Relaxed structures from a DFT study of SiMe3(NEt2) adsorbed on bare Co(0001)

They can include metastable forms and reference structures, such as a clean host or a free molecule. Learned potentials proposed many of the starting structures, and made any amorphous part.

A slab (C7Co112H19NSi, net moment 188.7 μB), relaxed in vdW-DF2 with the first 56 atoms held:
140
Lattice="13.4975 0 0 -6.7487 11.6892 0 0 0 27.9585" pbc="T T F"
Co 3.856 0.556 5.178
Co 10.606 0.556 5.178
Co -0.483 1.392 5.178
Co 6.267 1.392 5.178
Co 1.928 2.226 5.178
Co 8.678 2.226 5.178
Co 4.339 3.062 5.178
Co 11.087 3.062 5.178
Co 0 3.897 5.178
Co 6.748 3.897 5.178
Co 2.411 4.731 5.178
Co 9.159 4.731 5.178
Co -1.928 5.566 5.178
Co 4.82 5.566 5.178
Co 0.482 6.402 5.178
Co 7.231 6.402 5.178
Co -3.856 7.236 5.178
Co 2.892 7.236 5.178
Co -1.447 8.071 5.178
Co 5.303 8.071 5.178
Co 0.964 8.906 5.178
Co 7.712 8.906 5.178
Co -3.375 9.741 5.178
Co 3.375 9.741 5.178
Co -0.964 10.576 5.178
Co 5.784 10.576 5.178
Co -5.303 11.411 5.178
Co 1.447 11.411 5.178
Co 5.303 0.279 7.249
Co 12.051 0.279 7.249
Co 0.964 1.113 7.249
Co 7.712 1.113 7.249
Co 3.375 1.948 7.249
Co 10.123 1.948 7.249
Co -0.964 2.783 7.249
Co 5.784 2.783 7.249
Co 1.447 3.618 7.249
Co 8.195 3.618 7.249
Co 3.856 4.453 7.249
Co 10.606 4.453 7.249
Co -0.483 5.288 7.249
Co 6.267 5.288 7.249
Co 1.928 6.123 7.249
Co 8.677 6.123 7.249
Co -2.411 6.957 7.249
Co 4.339 6.957 7.249
Co 0 7.793 7.249
Co 6.748 7.793 7.249
Co -4.339 8.628 7.249
Co 2.411 8.628 7.249
Co -1.928 9.462 7.249
Co 4.82 9.462 7.249
Co 0.483 10.298 7.249
Co 7.231 10.298 7.249
Co -3.856 11.133 7.249
Co 2.892 11.133 7.249
Co 3.868 0.559 9.362
Co 10.615 0.557 9.365
Co -0.472 1.393 9.364
Co 6.278 1.393 9.365
Co 1.939 2.228 9.364
Co 8.687 2.227 9.366
Co 4.349 3.063 9.365
Co 11.098 3.061 9.366
Co 0.011 3.897 9.366
Co 6.759 3.897 9.364
Co 2.421 4.732 9.366
Co 9.17 4.731 9.363
Co -1.918 5.565 9.362
Co 4.83 5.567 9.364
Co 0.493 6.401 9.364
Co 7.24 6.402 9.363
Co -3.848 7.241 9.366
Co 2.902 7.237 9.365
Co -1.435 8.073 9.361
Co 5.312 8.072 9.364
Co 0.975 8.908 9.364
Co 7.725 8.906 9.37
Co -3.366 9.738 9.37
Co 3.384 9.742 9.365
Co -0.955 10.577 9.365
Co 5.794 10.577 9.363
Co -5.293 11.412 9.362
Co 1.456 11.412 9.365
Co -2.397 6.953 11.349
Co 5.314 0.285 11.362
Co 12.058 0.283 11.362
Co 0.973 1.12 11.36
Co 7.723 1.115 11.366
Co 3.384 1.953 11.364
Co 10.132 1.95 11.366
Co -0.954 2.785 11.366
Co 5.794 2.785 11.366
Co 1.456 3.62 11.366
Co 8.204 3.618 11.365
Co 3.866 4.455 11.365
Co 10.615 4.452 11.364
Co -0.472 5.288 11.364
Co 6.275 5.286 11.36
Co 1.937 6.124 11.365
Co 8.688 6.118 11.355
Co 4.343 6.958 11.361
Co 0.014 7.792 11.358
Co 6.751 7.791 11.362
Co -4.337 8.63 11.382
Co 2.418 8.63 11.365
Co -1.913 9.468 11.361
Co 4.826 9.466 11.361
Co 0.495 10.301 11.363
Co 7.236 10.306 11.359
Co -3.845 11.145 11.353
Co 2.901 11.135 11.365
H -2.162 9.348 13.888
H 6.832 7.477 13.977
H 7.347 10.433 14.147
H -2.373 7.657 14.301
H 9.509 5.767 14.36
H -3.657 10.918 14.355
C -2.494 8.67 14.69
N -3.938 8.923 14.925
H 0.998 0.187 15.088
C 6.83 7.556 15.07
C -4.204 10.373 15.137
C -5.682 10.785 15.071
H 6.201 8.406 15.341
C 9.426 5.988 15.429
H 6.351 6.65 15.459
H -0.519 8.675 15.592
Si 8.599 7.662 15.741
H 8.81 5.201 15.876
H -3.072 5.912 15.867
C -1.551 8.863 15.9
H 7.237 10.405 15.915
H -3.79 10.717 16.098
H -1.603 9.879 16.295
H -1.796 8.168 16.709
C 8.505 7.978 17.613
H 8.074 8.958 17.84
H 7.879 7.225 18.102
H -4.002 7.939 18.076

The free adsorbate (C7H19NSi), relaxed in rev-vdW-DF2:
28
C7H19NSi
Si -0.189 -1.158 0.129
C -1.768 -1.542 -0.83
H -1.676 -1.252 -1.888
H -2.629 -0.999 -0.412
H -2.003 -2.618 -0.803
C 1.196 -2.2 -0.602
H 1.404 -1.931 -1.649
H 2.129 -2.074 -0.032
H 0.929 -3.268 -0.588
C -0.446 -1.602 1.935
H 0.454 -1.404 2.537
H -0.674 -2.676 2.021
H -1.286 -1.053 2.385
C 2.134 1.492 -1.297
C 0.659 1.086 -1.256
N 0.252 0.521 0.029
C -0.084 1.505 1.053
C -1.507 2.065 0.946
H 2.392 1.942 -2.268
H 2.364 2.228 -0.513
H 2.778 0.616 -1.136
H 0.027 1.959 -1.509
H 0.468 0.348 -2.054
H 0.055 1.053 2.047
H 0.641 2.338 1.001
H -1.688 2.51 -0.044
H -2.251 1.268 1.097
H -1.682 2.845 1.703

The free adsorbate (C7H19NSi), relaxed in vdW-DF2:
28
C7H19NSi
Si -0.19 -1.165 0.13
C -1.785 -1.56 -0.827
H -1.704 -1.265 -1.878
H -2.642 -1.029 -0.403
H -2.011 -2.631 -0.805
C 1.205 -2.212 -0.612
H 1.405 -1.947 -1.654
H 2.135 -2.083 -0.053
H 0.943 -3.274 -0.593
C -0.44 -1.62 1.95
H 0.45 -1.407 2.548
H -0.647 -2.691 2.035
H -1.284 -1.09 2.399
C 2.166 1.487 -1.305
C 0.67 1.106 -1.271
N 0.245 0.528 0.023
C -0.099 1.525 1.059
C -1.535 2.088 0.951
H 2.429 1.936 -2.268
H 2.406 2.207 -0.521
H 2.787 0.602 -1.153
H 0.063 1.989 -1.508
H 0.47 0.385 -2.07
H 0.037 1.076 2.045
H 0.618 2.353 1.003
H -1.711 2.538 -0.029
H -2.273 1.295 1.095
H -1.708 2.856 1.711

A slab (C7Co112H19NSi, net moment 185.4 μB), relaxed in rev-vdW-DF2 with the first 56 atoms held:
140
Lattice="13.0856 0 0 -6.5428 11.3324 0 0 0 27.1053" pbc="T T F"
Co 3.738 0.539 5.019
Co 10.282 0.539 5.019
Co -0.468 1.349 5.019
Co 6.076 1.349 5.019
Co 1.869 2.158 5.019
Co 8.413 2.158 5.019
Co 4.206 2.969 5.019
Co 10.749 2.969 5.019
Co 0 3.778 5.019
Co 6.542 3.778 5.019
Co 2.337 4.587 5.019
Co 8.879 4.587 5.019
Co -1.869 5.396 5.019
Co 4.673 5.396 5.019
Co 0.468 6.206 5.019
Co 7.01 6.206 5.019
Co -3.739 7.015 5.019
Co 2.804 7.015 5.019
Co -1.402 7.824 5.019
Co 5.141 7.824 5.019
Co 0.935 8.634 5.019
Co 7.477 8.634 5.019
Co -3.272 9.444 5.019
Co 3.272 9.444 5.019
Co -0.935 10.253 5.019
Co 5.608 10.253 5.019
Co -5.141 11.063 5.019
Co 1.402 11.063 5.019
Co 5.141 0.27 7.028
Co 11.683 0.27 7.028
Co 0.935 1.079 7.028
Co 7.477 1.079 7.028
Co 3.272 1.888 7.028
Co 9.814 1.888 7.028
Co -0.935 2.698 7.028
Co 5.608 2.698 7.028
Co 1.402 3.508 7.028
Co 7.945 3.508 7.028
Co 3.738 4.317 7.028
Co 10.282 4.317 7.028
Co -0.468 5.127 7.028
Co 6.076 5.127 7.028
Co 1.869 5.936 7.028
Co 8.413 5.936 7.028
Co -2.337 6.745 7.028
Co 4.206 6.745 7.028
Co 0 7.555 7.028
Co 6.542 7.555 7.028
Co -4.206 8.364 7.028
Co 2.337 8.364 7.028
Co -1.869 9.174 7.028
Co 4.673 9.174 7.028
Co 0.468 9.984 7.028
Co 7.01 9.984 7.028
Co -3.739 10.793 7.028
Co 2.804 10.793 7.028
Co -0.925 10.249 9.049
Co 3.745 0.539 9.068
Co 10.285 0.541 9.075
Co -0.463 1.347 9.072
Co 6.082 1.345 9.064
Co 1.872 2.158 9.069
Co 8.415 2.163 9.075
Co 4.207 2.968 9.064
Co 10.754 2.971 9.065
Co 0 3.778 9.065
Co 6.55 3.777 9.085
Co 2.343 4.588 9.064
Co 8.879 4.587 9.091
Co -1.873 5.424 9.111
Co 4.683 5.397 9.069
Co 0.472 6.206 9.066
Co 7.018 6.202 9.086
Co -3.714 7.001 9.134
Co 2.812 7.018 9.067
Co -1.417 7.809 9.105
Co 5.144 7.827 9.066
Co 0.94 8.637 9.064
Co 7.491 8.629 9.068
Co -3.266 9.438 9.062
Co 3.276 9.447 9.073
Co 5.614 10.253 9.072
Co -5.136 11.066 9.067
Co 1.411 11.065 9.072
Co 5.145 0.26 11.004
Co 11.684 0.271 11.02
Co 0.936 1.081 11.016
Co 7.478 1.074 11.009
Co 3.269 1.884 11.012
Co 9.818 1.892 11.012
Co -0.932 2.688 11.007
Co 5.585 2.667 10.995
Co 1.414 3.499 11.003
Co 3.735 4.313 11.005
Co 10.308 4.314 11.003
Co -0.441 5.112 11.003
Co 6.059 5.117 11.047
Co 1.892 5.937 10.995
Co 4.211 6.75 11.008
Co 0.029 7.569 10.996
Co 6.534 7.584 10.993
Co -4.199 8.378 11.024
Co 2.349 8.371 11.011
Co -1.876 9.204 11.01
Co 4.673 9.179 11.016
Co 0.466 9.984 11.002
Co 7.007 9.995 11.001
Co -3.733 10.802 11.005
Co 2.806 10.797 11.02
Co 7.941 3.498 11.058
Co 8.391 5.922 11.059
Co -2.294 6.756 11.291
C 7.382 4.786 12.635
H 6.354 4.963 13.047
H 7.731 3.824 13.087
H -0.434 4.754 13.133
H 8.022 5.586 13.064
H 0.073 7.314 13.212
Si -2.398 8.775 13.19
N -1.995 7.003 13.495
H 8.128 8.579 13.502
H -4.311 10.187 13.849
C -0.591 6.789 13.933
C -0.166 5.336 14.042
C -4.107 9.109 13.963
H -0.18 9.728 13.999
H -2.867 5.177 14.118
H 9.134 6.571 14.074
H -1.52 10.882 14.136
H 0.926 5.271 14.156
C -1.24 9.826 14.272
C -2.942 6.253 14.358
H -0.634 4.815 14.89
H -0.423 7.29 14.904
H -4.098 8.878 15.041
H -1.365 9.569 15.339
C -2.775 6.465 15.865
H -2.791 7.53 16.133
H -1.843 6.032 16.254
H 9.476 5.974 16.387

A slab (C7Co112H19NSi, net moment 187.8 μB), relaxed in vdW-DF2 with the first 56 atoms held:
140
Lattice="13.4975 0 0 -6.7487 11.6892 0 0 0 27.9585" pbc="T T F"
Co 3.856 0.556 5.178
Co 10.606 0.556 5.178
Co -0.483 1.392 5.178
Co 6.267 1.392 5.178
Co 1.928 2.226 5.178
Co 8.678 2.226 5.178
Co 4.339 3.062 5.178
Co 11.087 3.062 5.178
Co 0 3.897 5.178
Co 6.748 3.897 5.178
Co 2.411 4.731 5.178
Co 9.159 4.731 5.178
Co -1.928 5.566 5.178
Co 4.82 5.566 5.178
Co 0.482 6.402 5.178
Co 7.231 6.402 5.178
Co -3.856 7.236 5.178
Co 2.892 7.236 5.178
Co -1.447 8.071 5.178
Co 5.303 8.071 5.178
Co 0.964 8.906 5.178
Co 7.712 8.906 5.178
Co -3.375 9.741 5.178
Co 3.375 9.741 5.178
Co -0.964 10.576 5.178
Co 5.784 10.576 5.178
Co -5.303 11.411 5.178
Co 1.447 11.411 5.178
Co 5.303 0.279 7.249
Co 12.051 0.279 7.249
Co 0.964 1.113 7.249
Co 7.712 1.113 7.249
Co 3.375 1.948 7.249
Co 10.123 1.948 7.249
Co -0.964 2.783 7.249
Co 5.784 2.783 7.249
Co 1.447 3.618 7.249
Co 8.195 3.618 7.249
Co 3.856 4.453 7.249
Co 10.606 4.453 7.249
Co -0.483 5.288 7.249
Co 6.267 5.288 7.249
Co 1.928 6.123 7.249
Co 8.677 6.123 7.249
Co -2.411 6.957 7.249
Co 4.339 6.957 7.249
Co 0 7.793 7.249
Co 6.748 7.793 7.249
Co -4.339 8.628 7.249
Co 2.411 8.628 7.249
Co -1.928 9.462 7.249
Co 4.82 9.462 7.249
Co 0.483 10.298 7.249
Co 7.231 10.298 7.249
Co -3.856 11.133 7.249
Co 2.892 11.133 7.249
Co 6.277 1.386 9.348
Co 11.096 3.063 9.349
Co 0.491 6.403 9.35
Co 0.974 8.911 9.347
Co 7.726 8.903 9.347
Co 3.865 0.557 9.354
Co 10.61 0.56 9.362
Co -0.475 1.388 9.36
Co 1.933 2.227 9.357
Co 8.681 2.237 9.37
Co 4.341 3.063 9.35
Co 0.005 3.896 9.351
Co 6.759 3.898 9.382
Co 2.42 4.733 9.355
Co 9.159 4.728 9.382
Co -1.929 5.596 9.394
Co 4.84 5.566 9.367
Co 7.238 6.397 9.378
Co -3.831 7.216 9.416
Co 2.905 7.238 9.356
Co -1.462 8.066 9.407
Co 5.308 8.074 9.355
Co -3.355 9.735 9.357
Co 3.383 9.745 9.361
Co -0.96 10.564 9.351
Co 5.792 10.577 9.361
Co -5.295 11.414 9.353
Co 1.456 11.415 9.358
Co 5.311 0.266 11.344
Co 5.755 2.743 11.332
Co -0.957 2.774 11.349
Co 10.643 4.448 11.337
Co 3.859 4.452 11.35
Co -0.451 5.276 11.336
Co 1.952 6.123 11.347
Co 0.042 7.803 11.328
Co 6.742 7.831 11.338
Co -4.339 8.636 11.336
Co 0.485 10.296 11.341
Co 7.232 10.308 11.347
Co -3.851 11.143 11.338
Co 12.055 0.279 11.363
Co 0.967 1.115 11.36
Co 7.717 1.111 11.351
Co 3.372 1.945 11.353
Co 10.128 1.954 11.355
Co 1.459 3.612 11.351
Co 8.19 3.617 11.421
Co 6.268 5.276 11.416
Co 8.664 6.115 11.398
Co 4.349 6.959 11.354
Co 2.427 8.634 11.353
Co -1.935 9.482 11.439
Co 4.821 9.469 11.361
Co 2.897 11.14 11.363
Co -2.364 6.976 11.594
C 7.601 4.914 13.153
H 7.951 3.959 13.574
H 6.592 5.086 13.559
H 8.245 5.701 13.555
H -0.715 4.904 13.764
Si -2.194 9.148 13.757
H 0.052 7.344 13.911
N -2.046 7.352 14.129
H -4.724 9.294 14.203
H -3.917 10.854 14.293
H 0.183 9.825 14.425
H -4.091 7.106 14.528
C -3.817 9.794 14.548
C -0.684 6.925 14.605
H -0.972 11.148 14.593
C -0.463 5.409 14.703
H -3.158 5.631 14.669
C -0.833 10.072 14.739
H 0.591 5.212 14.912
C -3.152 6.7 14.902
H -1.056 4.948 15.495
H -0.475 7.375 15.585
H -3.772 9.718 15.64
H -0.929 9.859 15.811
C -3.102 6.881 16.436
H -3.064 7.934 16.72
H -2.242 6.379 16.882
H 9.494 6.446 16.874

A slab (Co112, net moment 188.8 μB), relaxed in vdW-DF2 with the first 56 atoms held:
112
Lattice="13.4975 0 0 -6.7487 11.6892 0 0 0 27.9585" pbc="T T F"
Co 3.856 0.556 5.178
Co 10.606 0.556 5.178
Co -0.483 1.392 5.178
Co 6.267 1.392 5.178
Co 1.928 2.226 5.178
Co 8.678 2.226 5.178
Co 4.339 3.062 5.178
Co 11.087 3.062 5.178
Co 0 3.897 5.178
Co 6.748 3.897 5.178
Co 2.411 4.731 5.178
Co 9.159 4.731 5.178
Co -1.928 5.566 5.178
Co 4.82 5.566 5.178
Co 0.482 6.402 5.178
Co 7.231 6.402 5.178
Co -3.856 7.236 5.178
Co 2.892 7.236 5.178
Co -1.447 8.071 5.178
Co 5.303 8.071 5.178
Co 0.964 8.906 5.178
Co 7.712 8.906 5.178
Co -3.375 9.741 5.178
Co 3.375 9.741 5.178
Co -0.964 10.576 5.178
Co 5.784 10.576 5.178
Co -5.303 11.411 5.178
Co 1.447 11.411 5.178
Co 5.303 0.279 7.249
Co 12.051 0.279 7.249
Co 0.964 1.113 7.249
Co 7.712 1.113 7.249
Co 3.375 1.948 7.249
Co 10.123 1.948 7.249
Co -0.964 2.783 7.249
Co 5.784 2.783 7.249
Co 1.447 3.618 7.249
Co 8.195 3.618 7.249
Co 3.856 4.453 7.249
Co 10.606 4.453 7.249
Co -0.483 5.288 7.249
Co 6.267 5.288 7.249
Co 1.928 6.123 7.249
Co 8.677 6.123 7.249
Co -2.411 6.957 7.249
Co 4.339 6.957 7.249
Co 0 7.793 7.249
Co 6.748 7.793 7.249
Co -4.339 8.628 7.249
Co 2.411 8.628 7.249
Co -1.928 9.462 7.249
Co 4.82 9.462 7.249
Co 0.483 10.298 7.249
Co 7.231 10.298 7.249
Co -3.856 11.133 7.249
Co 2.892 11.133 7.249
Co 3.867 0.557 9.367
Co 10.615 0.557 9.367
Co -0.472 1.393 9.367
Co 6.277 1.392 9.367
Co 1.938 2.227 9.366
Co 8.687 2.227 9.367
Co 4.348 3.062 9.367
Co 11.097 3.062 9.367
Co 0.01 3.897 9.367
Co 6.759 3.897 9.367
Co 2.42 4.732 9.367
Co 9.169 4.732 9.367
Co -1.918 5.567 9.367
Co 4.831 5.567 9.367
Co 0.492 6.402 9.366
Co 7.241 6.402 9.367
Co -3.846 7.237 9.367
Co 2.903 7.237 9.366
Co -1.436 8.072 9.367
Co 5.313 8.072 9.367
Co 0.974 8.907 9.367
Co 7.723 8.907 9.368
Co -3.364 9.742 9.367
Co 3.385 9.742 9.367
Co -0.954 10.577 9.367
Co 5.795 10.577 9.367
Co -5.292 11.411 9.367
Co 1.456 11.412 9.367
Co 5.312 0.28 11.368
Co 12.06 0.281 11.367
Co 0.973 1.115 11.367
Co 7.722 1.115 11.368
Co 3.384 1.95 11.367
Co 10.132 1.95 11.368
Co -0.955 2.785 11.368
Co 5.794 2.785 11.367
Co 1.455 3.62 11.368
Co 8.204 3.62 11.367
Co 3.865 4.455 11.368
Co 10.614 4.455 11.367
Co -0.473 5.29 11.367
Co 6.276 5.29 11.367
Co 1.937 6.125 11.367
Co 8.686 6.125 11.368
Co -2.401 6.959 11.368
Co 4.347 6.96 11.367
Co 0.009 7.795 11.367
Co 6.758 7.795 11.368
Co -4.329 8.63 11.368
Co 2.419 8.63 11.367
Co -1.919 9.465 11.368
Co 4.829 9.464 11.368
Co 0.491 10.3 11.367
Co 7.239 10.299 11.368
Co -3.847 11.134 11.368
Co 2.902 11.134 11.368
